Relaxed point defects in Zr10In3Li2N15 (C2)

Each is one defect in a periodic cell, named by the atoms that it adds and removes. Nearby atoms may have rearranged, and its site needn't be the most stable one. Unless it was free, the lattice is the bulk crystal's, which may come from another functional.

One interstitial H atom (HIn6Li4N30Zr20), relaxed in r2SCAN with the lattice free:
61
Lattice="-2.4791 -0.0007 8.8382 -5.9526 -4.8627 -8.8559 -11.9047 -19.4533 -17.7108" pbc="T T T"
Zr -16.918 -22.688 -23.852
N -17.557 -22.725 -21.717
Li -15.922 -21.07 -21.245
N -14.366 -19.467 -20.796
In -18.08 -22.719 -19.511
N -16.595 -21.052 -18.979
Zr -14.959 -19.479 -18.638
N -13.474 -17.802 -18.156
Zr -11.938 -19.475 -17.751
N -18.753 -22.678 -17.258
Zr -17.142 -21.07 -16.821
N -15.736 -19.429 -16.445
In -14.136 -17.88 -15.923
N -12.523 -16.17 -15.499
Zr -10.963 -14.601 -14.952
N -17.863 -21.051 -14.714
Zr -16.208 -19.468 -14.128
N -14.681 -17.863 -13.735
Zr -13.138 -16.291 -13.289
N -11.63 -14.568 -12.87
In -9.974 -12.978 -12.419
N -8.424 -11.324 -11.886
Zr -15.326 -17.816 -11.595
N -13.772 -16.183 -11.089
N -13.839 -19.309 -11.002
Zr -12.141 -14.557 -10.707
N -10.623 -12.996 -10.156
Zr -9.126 -11.355 -9.775
N -7.567 -9.734 -9.304
In -14.373 -16.192 -8.876
In -5.95 -8.084 -8.844
N -12.752 -14.596 -8.404
Zr -11.271 -12.919 -7.971
N -9.699 -11.314 -7.611
Zr -8.178 -9.693 -7.027
N -6.545 -8.185 -6.61
N -6.496 -4.831 -6.636
Zr -5.056 -6.495 -6.194
N -11.906 -13.019 -5.843
Li -10.351 -11.353 -5.365
N -8.688 -9.713 -4.879
Zr -7.216 -7.961 -4.417
Zr -7.208 -4.944 -4.41
N -5.456 -6.464 -4.062
Zr -4.104 -4.852 -3.598
H -7.449 -6.47 -3.263
N -2.465 -3.295 -3.064
Zr -9.352 -9.734 -2.784
N -7.843 -8.291 -2.178
Li -6.158 -6.501 -1.735
N -4.606 -4.852 -1.307
Zr -3.069 -3.162 -0.917
N -1.559 -1.636 -0.508
N -6.85 -6.474 0.491
Zr -5.352 -4.882 0.875
N -3.774 -3.291 1.243
Li -2.208 -1.63 1.802
N -5.974 -4.863 3.04
In -4.395 -3.248 3.521
N -2.895 -1.631 3.857
Zr -3.353 -1.618 6.143
